Relaxed surfaces of HfK2P2O8 (P-3)

Miller indices refer to the conventional cell with roughly a = 5.1 Å, c = 8.9 Å. A slab's termination, or an adsorbate's site, needn't be the most stable one. Unless it was free, the lattice is the bulk crystal's, which may come from another functional.

A (0001) slab (2 Hf, 4 K, 16 O and 4 P atoms), relaxed in r2SCAN+rVV10:
26
Lattice="5.0918 0 0 -2.5459 4.4097 0 0 0 31.0889" pbc="T T F"
O 2.546 1.47 7.764
K 0 2.94 7.872
P 2.546 1.47 9.271
O 1.641 0.335 9.814
O 3.981 1.253 9.814
O 2.016 2.821 9.814
Hf 0 0 11.024
O 0.523 1.586 12.237
O -1.434 3.163 12.237
O 0.91 4.07 12.237
P 0 2.94 12.771
K 2.546 1.47 14.203
O 0 2.94 14.282
O 2.546 1.47 16.807
K 0 2.94 16.886
P 2.546 1.47 18.318
O 1.636 0.34 18.852
O 3.98 1.246 18.852
O 2.023 2.823 18.852
Hf 0 0 20.065
O 0.53 1.588 21.275
O -1.435 3.157 21.275
O 0.905 4.074 21.275
P 0 2.94 21.818
K 2.546 1.47 23.217
O 0 2.94 23.325

A (0001) slab (3 Hf, 6 K, 24 O and 6 P atoms), relaxed in r2SCAN+rVV10 with the first 13 atoms held:
39
Lattice="5.0918 0 0 -2.5459 4.4097 0 0 0 40.1104" pbc="T T F"
O 2.546 1.47 16.802
K 0 2.94 16.884
P 2.546 1.47 18.312
O 1.636 0.341 18.845
O 3.978 1.246 18.845
O 2.023 2.822 18.845
Hf 0 0 20.055
O 0.523 1.587 21.266
O -1.433 3.164 21.266
O 0.91 4.069 21.266
P 0 2.94 21.798
K 2.546 1.47 23.227
O 0 2.94 23.309
O 2.546 1.47 7.764
K 0 2.94 7.872
P 2.546 1.47 9.271
O 1.641 0.335 9.814
O 3.981 1.253 9.814
O 2.016 2.821 9.814
Hf 0 0 11.024
O 0.523 1.586 12.237
O -1.434 3.163 12.237
O 0.91 4.07 12.237
P 0 2.94 12.771
K 2.546 1.47 14.203
O 0 2.94 14.282
O 2.546 1.47 25.828
K 0 2.94 25.908
P 2.546 1.47 27.34
O 1.636 0.34 27.874
O 3.98 1.246 27.874
O 2.023 2.823 27.874
Hf 0 0 29.086
O 0.53 1.588 30.297
O -1.435 3.157 30.297
O 0.905 4.074 30.297
P 0 2.94 30.839
K 2.546 1.47 32.239
O 0 2.94 32.347
